Relaxed structures: In0.3125Ga0.6875As0.8125Sb0.1875/In0.125Al0.5625Ga0.3125As0.375Sb0.625 on InP(001)

Each layer is strained to the substrate's lattice, and an alloy is one quasirandom cell.

Bulk In0.125Al0.5625Ga0.3125As0.375Sb0.625, strained in its (001) plane (9 Al, 6 As, 5 Ga, 2 In and 10 Sb atoms), relaxed in r2SCAN+rVV10:
32
Lattice="8.3226 0 0 0 8.3226 0 0 0 12.2673" pbc="T T T"
Al 0.012 8.214 0.594
Al 4.151 8.198 0.606
Ga 4.25 4.223 0.714
Al 8.225 4.249 0.705
As 6.241 4.114 2.149
Sb 6.235 0.062 2.156
Sb 2.087 4.192 2.241
Sb 2.092 8.287 2.224
Ga 6.213 2.192 3.7
Al 2.103 2.07 3.817
In 6.221 6.149 3.752
Al 2.115 6.251 3.872
Sb 8.272 2.042 5.323
Sb 4.203 2.124 5.43
Sb 0.045 6.308 5.428
Sb 4.133 6.213 5.526
Ga 4.272 0.013 7.011
Al 8.194 0.024 7.02
In 0.003 4.158 7.109
Ga 4.17 4.162 7.12
Sb 2.085 8.311 8.493
As 6.232 8.291 8.514
As 2.178 4.213 8.577
As 6.154 4.181 8.582
Ga 6.217 2.066 9.856
Al 2.098 2.2 9.908
Al 6.221 6.236 9.993
Al 2.102 6.157 10.088
Sb 8.303 2.109 11.425
As 8.291 6.196 11.426
Sb 4.174 2.085 11.461
As 4.194 6.194 11.457

A superlattice of the two layers (14 Al, 27 As, 22 Ga, 12 In and 21 Sb atoms), relaxed in r2SCAN:
96
Lattice="8.3226 0 0 0 8.3226 0 0 0 35.9969" pbc="T T T"
In 0 8.319 0.829
Ga 4.151 0.016 0.879
In 4.126 4.134 0.912
In 0.037 4.179 0.875
As 6.16 8.215 2.297
As 2.148 0.009 2.357
As 6.256 4.283 2.388
As 2.065 4.166 2.497
Ga 2.018 2.055 3.744
In 6.318 2.066 3.738
Ga 2.097 6.276 3.815
Ga 6.225 6.267 3.82
As 0.108 2.066 5.237
As 0.004 6.266 5.175
As 4.161 6.254 5.239
Sb 4.07 2.082 5.29
Ga 0.041 4.171 6.562
Ga 0.037 8.319 6.57
Ga 4.138 4.258 6.696
Ga 4.139 8.238 6.7
As 6.291 0.07 7.921
As 6.282 4.095 7.938
As 2.052 4.193 8.039
As 2.041 8.296 8.022
Ga 2.017 2.069 9.383
Ga 6.314 2.067 9.36
Ga 1.998 6.257 9.395
In 6.315 6.255 9.414
As -0.001 2.072 10.788
Sb 4.169 1.994 10.91
As 0.11 6.25 10.871
Sb 4.049 6.318 10.979
In 0.038 4.162 12.378
In 0.039 8.321 12.413
Ga 4.109 0 12.616
In 4.128 4.143 12.625
As 6.197 8.206 13.911
As 6.318 4.268 13.994
As 2.105 0.003 14.062
As 2.001 4.161 14.102
Ga 1.985 2.089 15.404
In 6.341 2.055 15.358
Ga 6.26 6.252 15.423
Ga 2.057 6.232 15.465
As 4.177 6.198 16.815
As 0.092 2.075 16.927
Sb 4.08 2.097 16.9
As 8.303 6.246 16.862
Al 4.133 8.187 18.243
Al 0.034 8.315 18.229
Al 8.275 4.162 18.26
Ga 4.208 4.252 18.354
Sb 6.235 0.081 19.747
As 6.262 4.084 19.689
Sb 2.066 4.2 19.874
Sb 2.092 8.283 19.862
Ga 6.198 2.201 21.283
In 6.251 6.128 21.283
Al 2.11 2.072 21.421
Al 2.094 6.252 21.489
Sb 8.264 2.04 22.89
Sb 4.206 2.127 23.014
Sb 0.024 6.307 23.014
Sb 4.16 6.205 23.066
Ga 4.278 0 24.559
Al 8.186 0.029 24.579
In 0 4.148 24.668
Ga 4.175 4.171 24.675
Sb 2.085 8.309 26.029
As 2.181 4.216 26.115
As 6.153 4.184 26.125
As 6.23 8.29 26.057
Ga 6.216 2.068 27.377
Al 2.098 2.201 27.434
Al 6.222 6.236 27.516
Al 2.1 6.156 27.614
Sb 8.296 2.12 28.937
As 8.287 6.181 28.936
Sb 4.179 2.08 28.966
As 4.197 6.198 28.962
Al 0.006 8.21 30.33
Al 4.156 8.198 30.37
Ga 4.268 4.222 30.459
Al 8.21 4.251 30.497
Sb 6.248 0.052 31.899
As 6.219 4.127 31.942
Sb 2.074 8.301 31.942
Sb 2.111 4.181 31.963
Ga 6.211 2.164 33.446
Al 2.099 2.07 33.538
In 6.185 6.178 33.54
Al 2.128 6.254 33.546
Sb 8.284 2.111 35.042
Sb 4.187 2.01 35.142
Sb 0.087 6.228 35.097
Sb 4.062 6.312 35.266
